Relaxed surfaces of Mg19Sb13 (P2/m)

Miller indices refer to the conventional cell with roughly a = 7.9 Å, b = 13.7 Å, c = 20.1 Å, beta = 97.5°. A slab's termination, or an adsorbate's site, needn't be the most stable one. Unless it was free, the lattice is the bulk crystal's, which may come from another functional.

A (001) slab (38 Mg and 26 Sb atoms), relaxed in r2SCAN+rVV10 with the first 30 atoms held:
64
Lattice="7.9713 0 0 0 13.724 0 0 0 31.3118" pbc="T T F"
Mg 0.125 4.597 12.946
Mg 4.026 6.862 12.929
Mg 0.125 9.127 12.946
Mg 7.929 0 13.086
Mg 4.013 2.279 13.127
Mg 4.013 11.445 13.127
Sb 6.693 6.862 13.847
Sb 6.7 2.352 14.004
Sb 6.7 11.372 14.004
Sb 2.638 0 14.104
Sb 2.72 4.611 14.051
Sb 2.72 9.113 14.051
Mg 5.355 0 15.656
Mg 1.369 2.351 15.656
Mg 5.355 4.641 15.656
Mg 1.369 6.862 15.656
Mg 5.355 9.083 15.656
Mg 1.369 11.373 15.656
Sb 0.1 0 17.208
Sb 4.009 2.352 17.308
Sb 0.018 4.611 17.261
Sb 0.018 9.113 17.261
Sb 4.009 11.372 17.308
Sb 4.016 6.862 17.465
Mg 2.78 0 18.226
Mg 6.696 2.279 18.185
Mg 6.696 11.445 18.185
Mg 2.613 4.597 18.365
Mg 6.683 6.862 18.383
Mg 2.613 9.127 18.365
Sb 1.424 0 7.044
Mg 3.831 0 8.422
Mg 1.417 2.162 8.907
Mg 1.417 11.562 8.907
Mg 1.421 6.862 9.298
Sb 0.09 4.521 9.989
Sb 4.02 6.862 10.025
Sb 0.09 9.203 9.989
Sb 7.951 0 10.218
Sb 4.004 2.236 10.166
Sb 4.004 11.488 10.166
Mg 6.605 6.862 10.895
Mg 6.608 2.322 11.065
Mg 2.78 4.564 11.076
Mg 2.78 9.16 11.076
Mg 6.608 11.402 11.065
Mg 2.641 0 11.3
Mg 0.096 0 20.012
Mg 4.101 2.322 20.247
Mg 7.929 4.564 20.236
Mg 7.929 9.16 20.236
Mg 4.101 11.402 20.247
Mg 4.104 6.862 20.417
Sb 2.758 0 21.093
Sb 6.705 2.236 21.146
Sb 6.705 11.488 21.146
Sb 2.647 4.521 21.323
Sb 6.689 6.862 21.287
Sb 2.647 9.203 21.323
Mg 1.317 6.862 22.013
Mg 1.321 2.162 22.405
Mg 1.321 11.562 22.405
Mg 6.878 0 22.889
Sb 1.314 0 24.268

A (13-2) slab (114 Mg and 78 Sb atoms), relaxed in r2SCAN+rVV10 with the first 74 atoms held:
192
Lattice="23.8348 0 0 -10.4647 24.1135 0 0 0 25.3432" pbc="T T F"
Mg 5.148 2.497 10.639
Mg 7.303 6.483 10.626
Mg 16.375 14.517 10.613
Mg -7.618 22.568 10.612
Mg 10.274 2.528 10.66
Mg -0.691 2.937 10.943
Mg 18.018 2.906 10.921
Mg 1.61 6.98 10.97
Mg 3.743 11.165 11.048
Mg 1.452 15.031 10.969
Mg 5.91 15.122 11.031
Mg 10.524 23.065 10.956
Mg 5.563 23.496 10.982
Mg 8.2 19.178 11.084
Sb 12.983 3.336 11.219
Mg 20.485 7.156 11.364
Sb 18.597 0.28 11.858
Sb 1.651 4.296 11.884
Sb 20.663 4.255 11.856
Sb -0.781 8.292 11.895
Sb 3.839 8.449 11.898
Sb 6.11 12.434 11.909
Sb 23.217 0.338 12.004
Sb 3.509 16.474 11.967
Sb 8.162 16.518 11.998
Sb 10.566 20.431 11.969
Sb 5.734 20.628 11.956
Sb 1.277 12.492 12.098
Mg 11.977 9.246 12.434
Mg 14.122 13.13 12.418
Mg -7.218 17.13 12.422
Mg -5.257 21.153 12.441
Mg 9.615 5.25 12.544
Mg 7.52 1.12 12.561
Mg 6.685 9.489 12.619
Mg 8.913 13.51 12.617
Mg 2.228 1.379 12.724
Mg 4.457 5.434 12.672
Mg 11.142 17.491 12.672
Mg 13.37 21.472 12.726
Mg -0.702 5.618 12.799
Mg 1.393 9.748 12.782
Mg 20.771 1.622 12.909
Mg 3.705 13.829 12.902
Mg 5.667 17.852 12.921
Mg 8.162 21.852 12.925
Sb -2.828 22.49 13.245
Sb 9.531 10.531 13.339
Sb 14.122 18.464 13.345
Sb 5.074 2.419 13.445
Sb 9.695 2.577 13.448
Sb 16.55 14.354 13.387
Sb 11.717 14.551 13.374
Sb -5.06 18.508 13.376
Sb -7.661 22.548 13.434
Sb 7.262 6.572 13.459
Sb 12.085 6.613 13.488
Sb 14.151 10.589 13.485
Mg 12.264 3.712 13.979
Sb 19.765 7.533 14.124
Mg 14.084 15.804 14.259
Mg -7.461 19.86 14.312
Mg -5.294 23.817 14.295
Mg 7.303 3.889 14.374
Mg 9.604 7.932 14.4
Mg 14.73 7.963 14.422
Mg 16.72 11.486 14.361
Mg 11.76 11.917 14.387
Mg -3.003 19.951 14.374
Mg 1.61 4.385 14.717
Mg -1.36 8.34 14.683
Mg 3.766 8.371 14.704
Mg 6.067 12.414 14.731
Mg 5.909 20.465 14.73
Mg -2.727 9.246 7.136
Mg 1.71 9.528 7.295
Mg 6.159 17.546 7.383
Mg 20.875 1.403 7.492
Sb -0.669 10.869 7.509
Mg 7.951 21.651 7.482
Sb 3.744 18.905 7.569
Mg 3.623 13.832 7.727
Mg -0.638 5.588 7.85
Sb 18.39 2.748 7.973
Sb 10.463 22.797 8.035
Sb -0.664 2.826 8.102
Sb 1.822 6.835 8.121
Sb 5.428 22.984 8.136
Sb 3.767 11.119 8.233
Sb 6.184 14.903 8.167
Sb 1.221 15.269 8.215
Sb 8.301 19.042 8.233
Sb 20.734 6.939 8.439
Mg 1.151 18.256 8.592
Mg 2.808 21.361 8.609
Mg 15.947 1.644 8.831
Mg 9.605 7.811 8.821
Mg 13.987 15.881 8.782
Mg 7.508 3.685 8.981
Mg 20.586 4.156 9.002
Mg -5.121 23.9 8.972
Mg 18.613 0.1 9.071
Mg 2.43 4.014 9.136
Mg -0.624 8.487 9.141
Mg 12.058 11.608 9.146
Mg 6.711 12.078 9.141
Mg -7.288 19.8 9.062
Mg 4.468 8.062 9.161
Mg 1.034 12.42 9.154
Mg 3.732 16.531 9.167
Mg 11.12 20.077 9.162
Mg 5.724 20.19 9.159
Mg 0.235 0.026 9.27
Mg 8.894 15.94 9.301
Sb 7.213 9.091 9.42
Sb 0.18 20.792 9.399
Sb 2.949 1.138 9.491
Sb 5.151 5.071 9.541
Sb 14.234 13.202 9.51
Sb 16.375 17.086 9.519
Sb 11.622 17.177 9.505
Sb 14.049 21.161 9.511
Sb 9.747 5.171 9.643
Sb 11.994 8.897 9.606
Sb 9.615 13.02 9.551
Sb -5.037 21.259 9.6
Sb 7.786 1.026 9.687
Mg -2.296 22.096 10.334
Mg 9.495 10.38 10.536
Mg 11.795 14.53 10.545
Mg 13.97 18.481 10.543
Mg 12.316 6.138 10.647
Sb 15.428 2.061 11.612
Sb 17.32 8.808 13.731
Mg 20.432 4.73 14.696
Mg 23.254 0.488 14.807
Mg 8.314 16.501 14.8
Mg 10.488 20.452 14.798
Mg 0.745 12.886 15.009
Sb 20.754 1.971 15.737
Sb -0.833 5.697 15.7
Sb 1.128 9.842 15.656
Sb 3.486 13.723 15.743
Sb 3.762 5.798 15.802
Sb 8.235 13.821 15.832
Sb 10.662 17.805 15.838
Sb 5.908 17.896 15.824
Sb 8.049 21.78 15.833
Sb 12.669 21.962 15.793
Sb 1.701 1.777 15.923
Sb 5.965 9.731 15.852
Sb -1.731 14.19 15.944
Mg 13.389 19.042 16.043
Mg 8.678 10.842 16.074
Mg 9.537 2.382 16.202
Mg 4.445 2.807 16.183
Mg 6.484 6.854 16.208
Mg 16.559 14.792 16.184
Mg 11.163 14.905 16.181
Mg -5.284 18.451 16.176
Mg -2.585 22.562 16.189
Mg -8.262 22.904 16.202
Mg 10.225 23.374 16.198
Mg 12.162 6.712 16.341
Mg 14.135 10.768 16.272
Mg 5.737 15.182 16.282
Mg 1.405 7.183 16.362
Mg 3.57 11.082 16.371
Mg -0.692 3.057 16.522
Mg 16.802 9.225 16.512
Mg 8.297 19.101 16.561
Mg -4.359 13.621 16.735
Mg -2.703 16.726 16.751
Sb 12.014 3.93 16.904
Sb 13.983 15.94 17.11
Sb -2.772 19.713 17.129
Sb -5.318 23.863 17.11
Sb 7.091 4.034 17.222
Sb 9.577 8.042 17.242
Sb 16.855 11.998 17.207
Sb -7.735 20.079 17.176
Sb 11.821 12.185 17.308
Sb 14.358 8.12 17.37
Mg 9.551 5.28 17.494
Mg -5.174 21.15 17.616
Sb 9.583 0 17.834
Sb -5.296 16.077 17.775
Mg 11.873 9.466 17.851
Mg 14.333 13.331 17.861
Mg 7.204 1.34 18.048
Mg 16.124 17.436 17.96
Mg 11.64 1.623 18.207

A (100) slab (152 Mg and 104 Sb atoms), relaxed in r2SCAN+rVV10 with the first 118 atoms held:
256
Lattice="19.934 0 0 0 27.4479 0 0 0 30.1247" pbc="T T F"
Mg 14.878 0 11.809
Mg 6.289 2.055 11.834
Mg 6.289 11.669 11.834
Mg 14.878 13.724 11.809
Mg 6.289 15.779 11.834
Mg 6.289 25.393 11.834
Mg 14.707 4.588 11.927
Mg 5.793 6.862 11.874
Mg 14.707 9.136 11.927
Mg 14.707 18.312 11.927
Mg 5.793 20.586 11.874
Mg 14.707 22.86 11.927
Sb 17.705 0 12.166
Sb 17.643 4.611 12.24
Sb 17.643 9.113 12.24
Sb 17.705 13.724 12.166
Sb 17.643 18.335 12.24
Sb 17.643 22.837 12.24
Mg 2 4.597 12.7
Mg 2 9.127 12.7
Mg 2 18.321 12.7
Mg 2 22.851 12.7
Mg 1.839 0 12.847
Mg 1.839 13.724 12.847
Sb 13.702 2.264 13.017
Sb 13.471 6.862 13.026
Sb 13.702 11.459 13.017
Sb 13.702 15.988 13.017
Sb 13.471 20.586 13.026
Sb 13.702 25.183 13.017
Sb 4.965 4.489 13.071
Sb 4.965 9.235 13.071
Sb 4.965 18.213 13.071
Sb 4.965 22.959 13.071
Sb 4.76 0 13.292
Sb 4.76 13.724 13.292
Mg 16.557 2.279 13.401
Mg 16.359 6.862 13.387
Mg 16.557 11.445 13.401
Mg 16.557 16.003 13.401
Mg 16.359 20.586 13.387
Mg 16.557 25.169 13.401
Mg 12.19 0 13.851
Sb 0.768 2.352 13.946
Sb 0.768 11.372 13.946
Mg 12.19 13.724 13.851
Sb 0.768 16.076 13.946
Sb 0.768 25.096 13.946
Sb 0.923 6.862 13.973
Sb 0.923 20.586 13.973
Mg 3.64 2.364 14.392
Mg 3.866 6.862 14.413
Mg 3.64 11.36 14.392
Mg 3.64 16.088 14.392
Mg 3.866 20.586 14.413
Mg 3.64 25.084 14.392
Mg 18.888 0 15.062
Mg 18.888 4.641 15.062
Mg 18.888 9.083 15.062
Mg 18.888 13.724 15.062
Mg 18.888 18.365 15.062
Mg 18.888 22.807 15.062
Mg 14.201 2.364 15.733
Mg 13.975 6.862 15.712
Mg 14.201 11.36 15.733
Mg 14.201 16.088 15.733
Mg 13.975 20.586 15.712
Mg 14.201 25.084 15.733
Sb 17.074 2.352 16.179
Sb 16.918 6.862 16.152
Sb 17.074 11.372 16.179
Sb 17.074 16.076 16.179
Sb 16.918 20.586 16.152
Sb 17.074 25.096 16.179
Mg 5.651 0 16.274
Mg 5.651 13.724 16.274
Mg 1.285 2.279 16.724
Mg 1.482 6.862 16.738
Mg 1.285 11.445 16.724
Mg 1.285 16.003 16.724
Mg 1.482 20.586 16.738
Mg 1.285 25.169 16.724
Sb 13.082 0 16.833
Sb 13.082 13.724 16.833
Sb 4.139 2.264 17.108
Sb 12.876 4.489 17.053
Sb 4.37 6.862 17.099
Sb 12.876 9.235 17.053
Sb 4.139 11.459 17.108
Sb 4.139 15.988 17.108
Sb 12.876 18.213 17.053
Sb 4.37 20.586 17.099
Sb 12.876 22.959 17.053
Sb 4.139 25.183 17.108
Mg 16.002 0 17.278
Mg 16.002 13.724 17.278
Mg 15.842 4.597 17.424
Mg 15.842 9.127 17.424
Mg 15.842 18.321 17.424
Mg 15.842 22.851 17.424
Sb 0.199 4.611 17.885
Sb 0.199 9.113 17.885
Sb 0.199 18.335 17.885
Sb 0.199 22.837 17.885
Sb 0.136 0 17.959
Sb 0.136 13.724 17.959
Mg 3.134 4.588 18.197
Mg 3.134 9.136 18.197
Mg 3.134 18.312 18.197
Mg 3.134 22.86 18.197
Mg 2.963 0 18.315
Mg 11.552 2.055 18.291
Mg 12.049 6.862 18.251
Mg 11.552 11.669 18.291
Mg 2.963 13.724 18.315
Mg 11.552 15.779 18.291
Mg 12.049 20.586 18.251
Mg 11.552 25.393 18.291
Mg 19.483 4.639 8.042
Mg 19.493 13.724 8.022
Mg 19.483 22.809 8.042
Mg 15.254 2.368 8.093
Mg 15.157 6.813 8.102
Mg 15.293 11.439 8.09
Mg 15.293 16.009 8.09
Mg 15.157 20.635 8.102
Mg 15.254 25.08 8.093
Sb 18.007 2.365 8.166
Sb 17.924 6.869 8.192
Sb 18.057 11.404 8.175
Sb 18.057 16.044 8.175
Sb 17.924 20.579 8.192
Sb 18.007 25.083 8.166
Sb 14.218 0 8.98
Sb 14.046 13.724 8.968
Sb 5.588 2.121 9.057
Mg 2.771 2.16 9.069
Sb 13.772 4.506 9.115
Sb 5.631 6.896 9.093
Sb 13.959 9.207 9.086
Mg 2.766 11.404 9.12
Sb 5.593 11.545 9.055
Sb 5.593 15.903 9.055
Mg 2.766 16.044 9.12
Sb 13.959 18.241 9.086
Sb 5.631 20.552 9.093
Sb 13.772 22.942 9.115
Mg 2.771 25.288 9.069
Sb 5.588 25.327 9.057
Mg 2.861 6.926 9.267
Mg 2.861 20.522 9.267
Mg 17.193 0 9.38
Mg 17.059 9.157 9.494
Mg 16.917 13.724 9.463
Mg 17.059 18.291 9.494
Mg 7.515 0 9.6
Mg 16.815 4.591 9.557
Mg 7.5 13.724 9.611
Mg 16.815 22.857 9.557
Sb 1.563 4.522 9.887
Sb 1.366 9.169 9.938
Sb 1.366 18.279 9.938
Sb 1.563 22.926 9.887
Sb 1.328 0 10.042
Sb 1.464 13.724 10.005
Sb 10.358 0 10.181
Mg 4.694 4.509 10.184
Sb 10.335 13.724 10.244
Mg 4.694 22.939 10.184
Mg 4.605 9.219 10.272
Mg 4.605 18.229 10.272
Mg 12.467 1.912 10.385
Mg 12.988 6.889 10.367
Mg 12.439 11.802 10.422
Mg 4.361 13.724 10.362
Mg 12.439 15.646 10.422
Mg 12.988 20.559 10.367
Mg 12.467 25.536 10.385
Mg 4.279 0 10.458
Mg 19.34 2.303 10.942
Mg 19.34 25.145 10.942
Mg 19.281 6.96 10.951
Mg 19.356 11.313 10.961
Mg 19.356 16.135 10.961
Mg 19.281 20.488 10.951
Sb 8.409 0 12.392
Sb 8.357 13.724 12.412
Sb 9.485 0 17.712
Sb 9.433 13.724 17.733
Mg 18.419 2.411 19.164
Mg 18.494 6.764 19.174
Mg 18.436 11.421 19.182
Mg 18.436 16.027 19.182
Mg 18.494 20.684 19.174
Mg 18.419 25.037 19.164
Mg 5.402 1.922 19.703
Mg 5.374 11.812 19.74
Mg 13.562 13.724 19.667
Mg 5.374 15.636 19.74
Mg 5.402 25.526 19.703
Mg 13.481 0 19.762
Mg 4.853 6.835 19.758
Mg 4.853 20.613 19.758
Sb 7.506 0 19.881
Mg 13.236 4.505 19.852
Mg 13.147 9.215 19.941
Sb 7.483 13.724 19.944
Mg 13.147 18.233 19.941
Mg 13.236 22.943 19.852
Sb 16.377 0 20.12
Sb 16.513 13.724 20.083
Sb 16.475 4.555 20.186
Sb 16.278 9.202 20.237
Sb 16.278 18.246 20.237
Sb 16.475 22.893 20.186
Mg 10.341 0 20.514
Mg 10.327 13.724 20.524
Mg 0.782 4.567 20.63
Mg 1.027 9.133 20.568
Mg 1.027 18.315 20.568
Mg 0.782 22.881 20.63
Mg 0.924 0 20.662
Mg 0.648 13.724 20.745
Mg 14.981 6.798 20.858
Mg 14.981 20.65 20.858
Mg 15.075 2.32 21.005
Sb 3.882 4.517 21.039
Sb 12.21 6.828 21.032
Sb 4.07 9.218 21.009
Sb 4.07 18.23 21.009
Sb 12.21 20.62 21.032
Sb 3.882 22.93 21.039
Mg 15.075 25.128 21.005
Sb 12.248 2.179 21.07
Sb 12.253 11.603 21.068
Mg 15.07 11.564 21.055
Sb 3.623 13.724 21.145
Sb 12.253 15.845 21.068
Mg 15.07 15.884 21.055
Sb 12.248 25.269 21.07
Sb 3.796 0 21.156
Sb 19.718 2.32 21.95
Sb 19.851 6.855 21.932
Sb 19.851 20.593 21.932
Sb 19.718 25.128 21.95
Mg 2.549 2.285 22.035
Mg 2.684 6.911 22.022
Mg 2.587 11.356 22.031
Sb 19.768 11.359 21.958
Mg 2.587 16.092 22.031
Sb 19.768 16.089 21.958
Mg 2.684 20.537 22.022
Mg 2.549 25.163 22.035
Mg 18.283 0 22.103
Mg 18.292 9.085 22.082
Mg 18.292 18.363 22.082

A (010) slab (38 Mg and 26 Sb atoms), relaxed in r2SCAN+rVV10 with the first 20 atoms held:
64
Lattice="7.9713 0 0 2.6167 19.7615 0 0 0 25.9196" pbc="T T F"
Mg 4.163 6.848 11.579
Mg 6.425 12.913 11.579
Mg 6.63 2.529 11.803
Sb 6.625 5.409 11.789
Sb 3.964 14.352 11.789
Mg 3.958 17.233 11.803
Mg 3.986 0 11.875
Sb 1.345 1.652 11.876
Mg 1.28 4.558 11.889
Mg 9.308 15.203 11.889
Sb 9.243 18.11 11.876
Sb 2.763 5.698 14.013
Sb 7.825 14.063 14.013
Sb 5.337 1.605 14.135
Mg 2.742 2.71 14.121
Mg 5.412 4.556 14.113
Mg 5.176 15.206 14.113
Mg 7.847 17.052 14.121
Sb 5.252 18.157 14.135
Mg 0 0 14.166
Sb 6.591 5.214 6.991
Sb 3.997 14.547 6.991
Sb 1.529 1.563 7.064
Sb 9.059 18.198 7.064
Mg 1.284 4.356 7.22
Mg 9.304 15.406 7.22
Mg 6.854 2.386 7.338
Mg 3.734 17.375 7.338
Mg 3.986 0 7.606
Mg 4.764 7.049 8.175
Mg 5.824 12.712 8.175
Sb 2.608 5.563 9.383
Mg 7.772 6.515 9.39
Mg 2.816 13.246 9.39
Sb 7.98 14.198 9.383
Sb 5.296 1.572 9.52
Mg 2.566 2.53 9.514
Mg 5.361 4.355 9.485
Mg 5.227 15.407 9.485
Mg 8.023 17.232 9.514
Sb 5.292 18.19 9.52
Mg 0 0 9.563
Sb 5.868 8.591 10.161
Sb 4.72 11.171 10.161
Sb 1.369 1.769 16.296
Sb 9.219 17.992 16.296
Mg 6.64 2.693 16.432
Sb 6.713 5.604 16.419
Sb 3.875 14.158 16.419
Mg 3.948 17.069 16.432
Mg 1.33 4.71 16.537
Mg 9.258 15.052 16.537
Mg 3.986 0 16.63
Mg 4.044 6.16 16.555
Mg 6.545 13.601 16.555
Mg 0 0 18.082
Mg 3.025 2.589 18.432
Mg 7.563 17.172 18.432
Mg 5.464 4.39 18.673
Mg 5.124 15.371 18.673
Sb 5.593 1.515 18.78
Sb 4.995 18.247 18.78
Sb 2.805 5.334 18.882
Sb 7.783 14.427 18.882

A (100) slab (76 Mg and 52 Sb atoms), relaxed in r2SCAN+rVV10 with the first 59 atoms held:
128
Lattice="13.724 0 0 0 19.934 0 0 0 30.1247" pbc="T T F"
Mg 2.055 6.289 11.834
Mg 11.669 6.289 11.834
Mg 0 14.878 11.809
Mg 6.862 5.793 11.874
Mg 4.588 14.707 11.927
Mg 9.136 14.707 11.927
Sb 4.611 17.643 12.24
Sb 9.113 17.643 12.24
Sb 0 17.705 12.166
Mg 4.597 2 12.7
Mg 9.127 2 12.7
Mg 0 1.839 12.847
Sb 6.862 13.471 13.026
Sb 2.264 13.702 13.017
Sb 11.459 13.702 13.017
Sb 4.489 4.965 13.071
Sb 9.235 4.965 13.071
Sb 0 4.76 13.292
Mg 6.862 16.359 13.387
Mg 2.279 16.557 13.401
Mg 11.445 16.557 13.401
Sb 2.352 0.768 13.946
Sb 11.372 0.768 13.946
Mg 0 12.19 13.851
Sb 6.862 0.923 13.973
Mg 2.364 3.64 14.392
Mg 11.36 3.64 14.392
Mg 6.862 3.866 14.413
Mg 0 18.888 15.062
Mg 4.641 18.888 15.062
Mg 9.083 18.888 15.062
Mg 6.862 13.975 15.712
Mg 2.364 14.201 15.733
Mg 11.36 14.201 15.733
Sb 6.862 16.918 16.152
Sb 2.352 17.074 16.179
Sb 11.372 17.074 16.179
Mg 0 5.651 16.274
Mg 2.279 1.285 16.724
Mg 11.445 1.285 16.724
Mg 6.862 1.482 16.738
Sb 0 13.082 16.833
Sb 2.264 4.139 17.108
Sb 11.459 4.139 17.108
Sb 6.862 4.37 17.099
Sb 4.489 12.876 17.053
Sb 9.235 12.876 17.053
Mg 0 16.002 17.278
Mg 4.597 15.842 17.424
Mg 9.127 15.842 17.424
Sb 4.611 0.199 17.885
Sb 9.113 0.199 17.885
Sb 0 0.136 17.959
Mg 4.588 3.134 18.197
Mg 9.136 3.134 18.197
Mg 0 2.963 18.315
Mg 2.055 11.552 18.291
Mg 11.669 11.552 18.291
Mg 6.862 12.049 18.251
Sb 6.862 17.937 8.013
Mg 0 19.456 8.043
Mg 2.315 15.256 8.15
Mg 11.409 15.256 8.15
Mg 6.862 15.202 8.155
Sb 2.326 18.02 8.19
Sb 11.398 18.02 8.19
Sb 0 14.021 8.989
Mg 2.302 2.774 9.082
Mg 11.422 2.774 9.082
Sb 6.862 5.521 9.099
Sb 2.195 5.606 9.071
Sb 11.529 5.606 9.071
Sb 4.49 13.833 9.135
Sb 9.234 13.833 9.135
Mg 6.862 2.733 9.251
Mg 0 16.884 9.454
Mg 4.666 17.073 9.451
Mg 9.058 17.073 9.451
Mg 0 7.52 9.617
Sb 4.516 1.375 9.945
Sb 9.208 1.375 9.945
Sb 0 1.466 10.003
Mg 0 4.368 10.337
Mg 4.528 4.533 10.262
Mg 9.196 4.533 10.262
Sb 0 10.347 10.3
Mg 1.982 12.425 10.393
Mg 11.742 12.425 10.393
Mg 6.862 12.989 10.352
Mg 6.862 19.376 10.517
Mg 2.45 19.294 10.9
Mg 11.274 19.294 10.9
Sb 0 8.344 12.446
Sb 0 9.427 17.756
Mg 6.862 18.419 18.781
Mg 2.246 18.409 19.081
Mg 11.478 18.409 19.081
Mg 6.862 4.892 19.734
Mg 1.874 5.369 19.716
Mg 11.85 5.369 19.716
Mg 0 13.568 19.652
Mg 4.494 13.03 19.934
Mg 9.23 13.03 19.934
Sb 0 7.488 19.978
Sb 0 16.509 20.094
Sb 4.609 16.218 20.253
Sb 9.115 16.218 20.253
Mg 4.559 1.035 20.547
Mg 9.165 1.035 20.547
Mg 0 10.335 20.524
Mg 0 0.636 20.73
Mg 6.862 14.74 20.948
Sb 4.527 4.008 21.047
Sb 9.197 4.008 21.047
Sb 6.862 11.993 21.03
Mg 2.188 15.075 21.019
Mg 11.536 15.075 21.019
Sb 2.103 12.26 21.086
Sb 11.621 12.26 21.086
Sb 0 3.606 21.161
Sb 2.371 19.74 21.937
Sb 11.353 19.74 21.937
Sb 6.862 0.008 22.012
Mg 4.645 18.281 22.016
Mg 9.079 18.281 22.016
Mg 2.358 2.563 22.059
Mg 11.366 2.563 22.059
Mg 6.862 2.795 22.106

A (100) slab (114 Mg and 78 Sb atoms), relaxed in r2SCAN+rVV10 with the first 55 atoms held:
192
Lattice="13.724 0 0 0 19.934 0 0 0 38.027" pbc="T T F"
Sb 6.862 16.918 16.152
Sb 2.352 17.074 16.179
Sb 11.372 17.074 16.179
Mg 0 5.651 16.274
Mg 2.279 1.285 16.724
Mg 11.445 1.285 16.724
Mg 6.862 1.482 16.738
Sb 0 13.082 16.833
Sb 2.264 4.139 17.108
Sb 11.459 4.139 17.108
Sb 6.862 4.37 17.099
Sb 4.489 12.876 17.053
Sb 9.235 12.876 17.053
Mg 0 16.002 17.278
Mg 4.597 15.842 17.424
Mg 9.127 15.842 17.424
Sb 4.611 0.199 17.885
Sb 9.113 0.199 17.885
Sb 0 0.136 17.959
Mg 4.588 3.134 18.197
Mg 9.136 3.134 18.197
Mg 0 2.963 18.315
Mg 2.055 11.552 18.291
Mg 11.669 11.552 18.291
Mg 6.862 12.049 18.251
Sb 0 7.028 18.805
Mg 2.351 18.364 19.013
Mg 6.862 18.364 19.013
Mg 11.373 18.364 19.013
Sb 0 9.767 19.222
Mg 2.055 5.243 19.736
Mg 11.669 5.243 19.736
Mg 0 13.832 19.712
Mg 6.862 4.746 19.776
Mg 4.588 13.661 19.829
Mg 9.136 13.661 19.829
Sb 4.611 16.596 20.142
Sb 9.113 16.596 20.142
Sb 0 16.659 20.068
Mg 4.597 0.953 20.603
Mg 9.127 0.953 20.603
Mg 0 0.793 20.749
Sb 6.862 12.425 20.928
Sb 2.264 12.655 20.919
Sb 11.459 12.655 20.919
Sb 4.489 3.919 20.974
Sb 9.235 3.919 20.974
Sb 0 3.713 21.194
Mg 6.862 15.312 21.289
Mg 2.279 15.51 21.303
Mg 11.445 15.51 21.303
Mg 0 11.144 21.753
Sb 2.352 19.655 21.848
Sb 11.372 19.655 21.848
Sb 6.862 19.81 21.875
Mg 2.311 15.582 8.148
Mg 6.862 15.573 8.143
Mg 11.413 15.582 8.148
Sb 6.862 18.322 8.182
Mg 0 19.752 8.151
Sb 2.312 18.327 8.344
Sb 11.412 18.327 8.344
Sb 0 14.287 8.924
Sb 4.508 14.087 8.969
Sb 9.216 14.087 8.969
Mg 2.291 3.076 9.204
Mg 11.433 3.076 9.204
Sb 6.862 5.794 9.197
Mg 6.862 3.01 9.287
Sb 2.214 5.912 9.304
Sb 11.51 5.912 9.304
Mg 4.666 17.367 9.528
Mg 9.058 17.367 9.528
Mg 0 7.702 9.644
Mg 0 17.154 9.599
Sb 4.52 1.647 9.946
Sb 9.204 1.647 9.946
Sb 0 1.763 10.084
Sb 0 10.566 10.053
Mg 2.062 12.675 10.17
Mg 11.662 12.675 10.17
Mg 6.862 13.187 10.217
Mg 4.541 4.801 10.432
Mg 9.183 4.801 10.432
Mg 0 4.639 10.525
Mg 6.862 19.708 10.781
Mg 2.512 19.521 11.108
Mg 11.212 19.521 11.108
Mg 4.524 14.749 11.809
Mg 9.2 14.749 11.809
Mg 0 14.897 11.816
Mg 6.862 6.031 11.937
Mg 2.091 6.565 12.107
Mg 11.633 6.565 12.107
Sb 4.553 17.658 12.323
Sb 9.171 17.658 12.323
Sb 0 17.791 12.341
Sb 0 8.714 12.444
Mg 4.606 2.284 12.662
Mg 9.118 2.284 12.662
Mg 0 11.624 12.793
Mg 0 2.005 12.919
Sb 2.227 13.515 12.923
Sb 11.497 13.515 12.923
Sb 6.862 13.557 12.905
Sb 4.516 5.245 13.3
Sb 9.208 5.245 13.3
Mg 6.862 16.426 13.335
Sb 0 4.937 13.435
Mg 2.246 16.493 13.4
Mg 11.478 16.493 13.4
Sb 2.377 0.898 13.911
Sb 11.347 0.898 13.911
Sb 6.862 1.028 13.902
Mg 2.403 3.759 14.387
Mg 11.321 3.759 14.387
Mg 6.862 3.973 14.409
Mg 0 18.902 15.044
Mg 4.621 18.961 14.976
Mg 9.103 18.961 14.976
Mg 6.862 13.974 15.642
Mg 2.318 14.127 15.668
Mg 11.406 14.127 15.668
Mg 2.356 2.645 22.326
Mg 11.368 2.645 22.326
Mg 6.862 2.849 22.308
Mg 0 17.812 22.832
Mg 4.584 17.824 22.836
Mg 9.14 17.824 22.836
Mg 6.862 12.643 23.627
Mg 2.426 12.916 23.623
Mg 11.298 12.916 23.623
Mg 0 4.939 24.218
Sb 6.862 15.607 24.199
Sb 2.407 15.781 24.197
Sb 11.317 15.781 24.197
Sb 0 11.67 24.537
Mg 2.22 0.262 24.572
Mg 11.504 0.262 24.572
Mg 6.862 0.491 24.583
Sb 4.491 11.433 24.825
Sb 9.233 11.433 24.825
Sb 2.167 3.167 25.123
Sb 11.557 3.167 25.123
Sb 6.862 3.382 25.061
Mg 0 14.586 25.116
Mg 4.611 14.38 25.431
Mg 9.113 14.38 25.431
Sb 0 7.659 25.469
Sb 4.573 19.067 25.564
Sb 9.151 19.067 25.564
Sb 0 18.862 25.683
Mg 1.996 9.953 25.837
Mg 11.728 9.953 25.837
Mg 6.862 10.498 26.003
Mg 4.565 2.098 26.058
Mg 9.159 2.098 26.058
Mg 0 1.756 26.29
Mg 6.862 17.505 26.399
Mg 2.067 17.01 26.846
Mg 11.657 17.01 26.846
Mg 0 12.03 27.339
Mg 6.862 3.629 27.748
Mg 4.519 11.455 27.698
Mg 9.205 11.455 27.698
Mg 1.908 4.046 27.813
Mg 11.816 4.046 27.813
Sb 0 6.138 27.961
Sb 0 14.984 27.95
Sb 4.602 14.514 28.266
Sb 9.122 14.514 28.266
Mg 4.488 19.606 28.252
Mg 9.236 19.606 28.252
Mg 0 8.843 28.516
Mg 0 19.234 28.505
Sb 2.098 10.648 28.685
Sb 11.626 10.648 28.685
Sb 6.862 10.301 28.759
Mg 2.15 13.469 28.85
Mg 11.574 13.469 28.85
Mg 6.862 13.062 28.912
Sb 4.526 2.627 28.993
Sb 9.198 2.627 28.993
Sb 0 2.226 29.165
Sb 6.862 18.447 29.481
Sb 2.364 18.287 29.64
Sb 11.36 18.287 29.64
Mg 4.633 16.793 29.673
Mg 9.091 16.793 29.673
Mg 2.371 1.103 29.927
Mg 11.353 1.103 29.927
Mg 6.862 1.284 29.864
